Computed properties of Nb4WGe3 (I4/mcm)

The starting structure is a guess, made by putting other elements into another crystal's structure, and relaxing or resizing it with learned potentials.

Our DFT code relaxed the cell in r2SCAN, with our DFT code's soft PAW datasets, plane waves to 500 eV, Gaussian smearing of 0.1 eV. That geometry also served for the hybrid HSE06 (our DFT code). A copy was also relaxed with PBEsol (our DFT code) and the machine-learned potential PET-OMat-S.

Computing times, on virtual CPUs of a shared AMD EPYC server
Method | k-points | One run
r2SCAN (our DFT code) | 7×7×7 | 2 min on 1 CPU
r2SCAN (VASP) | 7×7×7 | not given
PBEsol (our DFT code) | 7×7×7 | 45 s on 2 CPUs
r2SCAN+SOC (our DFT code) | 7×7×7 | 2 min on 4 CPUs
HSE06 (our DFT code) | 7×7×7 | 55 s on 16 CPUs
PET-OMat-S | n/a | under 1 s on 1 CPU
PBEsol+DMFT (w2dynamics) | 8×8×8 | not given
One run is the wall time to compute the 16-atom cell from scratch, at fixed geometry with those k-points, plus any analysis of its bands, orbitals and charges, which differs between methods. DMFT's k-points and times are for primitive cells, which can have fewer atoms, and one run covers its bands and all the iterations of its loop.

HSE06 tends to make a metal's bands too wide and its moments too large, so a GGA is often nearer to measurement. The density of states is a broadened average over interpolated bands, and can be 20% or more from the value at the Fermi level itself.

The crystal is tetragonal, I4/mcm (No. 140), with a = 10.101 Å, c = 5.119 Å. Its sites are Ge 4a (0, 0, 1/4), 8h (0.3356, 0.1644, 0); Nb 16k (0.0764, 0.2249, 0); W 4b (0, 1/2, 1/4).

Property | r2SCAN | HSE06 | PBEsol | PET-OMat-S
Formation energy (eV/atom) | −0.447 | n/a | −0.472 | −0.398
Volume per atom (Å³) | 16.32 | n/a | 16.02 | 16.64
Bulk modulus (GPa) | n/a | n/a | 209 | 185
Density of states within 0.4 eV of E_F (states/eV per atom) | 0.53 | 0.44 | 0.55 | n/a
Shear modulus (GPa) | n/a | n/a | 111 | 95
Debye temperature from elasticity (K) | n/a | n/a | 439 | 408
Highest phonon at Γ (cm⁻¹) | n/a | n/a | 303 | 296

It has no band gap in r2SCAN, and the states at the Fermi level are mainly Nb d. It has none in HSE06 either. Dynamical mean-field theory (PBEsol+DMFT in w2dynamics; U = 3 eV and J = 0.48 eV on Nb d) describes the paramagnet at 600 K. Such results depend on U and J. The paramagnet is a Fermi liquid. It has a mass enhancement of 1.1 and no large unscreened d moment.

At 0 K, PBEsol finds no imaginary vibration at the zone centre.